Relaxed structures: Fm-3m CaO(100) on Cmce P(010)

4 cells of CaO(100) on 3 of P(010), with [011] along [100]; the film is strained by −0.8% and −3.0% in the plane and +1.2% along its normal. The learned potential PET-MAD placed the film on the substrate, for up to three pairs of terminations. DFT then relaxed up to 6 Å on each side of the interface, with the rest of the substrate held and the rest of the film rigid, and the same atoms of each slab alone.

The strained slab of Fm-3m CaO(100) alone (32 Ca and 32 O atoms), relaxed in r2SCAN+rVV10:
64
Lattice="3.2871 0 0 0 13.451 0 0 0 30.24" pbc="T T F"
Ca 0.742 1.655 6.687
O 2.385 3.337 6.712
Ca 0.742 5.018 6.687
O 2.385 6.699 6.712
Ca 0.742 8.381 6.687
O 2.385 10.062 6.712
Ca 0.742 11.744 6.687
O 2.385 13.425 6.712
O 0.741 1.656 9.064
Ca 2.385 3.337 9.075
O 0.741 5.019 9.064
Ca 2.385 6.7 9.075
O 0.741 8.381 9.064
Ca 2.385 10.063 9.075
O 0.741 11.744 9.064
Ca 2.385 13.425 9.075
Ca 0.741 1.657 11.483
O 2.385 3.338 11.483
Ca 0.741 5.019 11.483
O 2.385 6.701 11.483
Ca 0.741 8.382 11.483
O 2.385 10.063 11.483
Ca 0.741 11.745 11.483
O 2.385 13.426 11.483
O 0.741 1.657 13.908
Ca 2.385 3.338 13.908
O 0.741 5.019 13.908
Ca 2.385 6.701 13.908
O 0.741 8.382 13.908
Ca 2.385 10.063 13.908
O 0.741 11.745 13.908
Ca 2.385 13.426 13.908
Ca 0.741 1.657 16.332
O 2.385 3.338 16.332
Ca 0.741 5.019 16.332
O 2.385 6.701 16.332
Ca 0.741 8.382 16.332
O 2.385 10.063 16.332
Ca 0.741 11.745 16.332
O 2.385 13.426 16.332
O 0.741 1.657 18.757
Ca 2.385 3.338 18.757
O 0.741 5.019 18.757
Ca 2.385 6.701 18.757
O 0.741 8.382 18.757
Ca 2.385 10.063 18.757
O 0.741 11.745 18.757
Ca 2.385 13.426 18.757
Ca 0.742 1.655 21.169
O 2.385 3.338 21.155
Ca 0.742 5.018 21.169
O 2.385 6.7 21.155
Ca 0.742 8.381 21.169
O 2.385 10.063 21.155
Ca 0.742 11.744 21.169
O 2.385 13.426 21.155
O 0.741 1.654 23.525
O 0.741 5.016 23.525
O 0.741 8.379 23.525
O 0.741 11.742 23.525
Ca 2.386 3.335 23.563
Ca 2.386 6.698 23.563
Ca 2.386 10.06 23.563
Ca 2.386 13.423 23.563
